Relaxed structures from a DFT study of gaseous BOI; name: iodooxoboron

They can include metastable forms and fragments. An ion may have rearranged or come apart. Learned potentials proposed many of the starting structures.

The neutral form of BOI (1 B, 1 I and 1 O atoms, singlet), relaxed in ωB97X-D3(BJ):
3
pbc="F F F"
B 0.258 -0.049 0.099
O 1.364 -0.257 0.525
I -1.622 0.306 -0.625

The cation of BOI (1 B, 1 I and 1 O atoms, charge +1, doublet), relaxed in ωB97X-D3(BJ):
3
pbc="F F F"
B 0.286 -0.011 0.061
O 1.455 -0.056 0.311
I -1.742 0.067 -0.373

The anion of BOI (1 B, 1 I and 1 O atoms, charge -1, doublet), relaxed in ωB97X-D3(BJ):
3
pbc="F F F"
B 0.302 -0.549 0.147
O 1.401 -0.154 0.535
I -1.702 0.703 -0.682
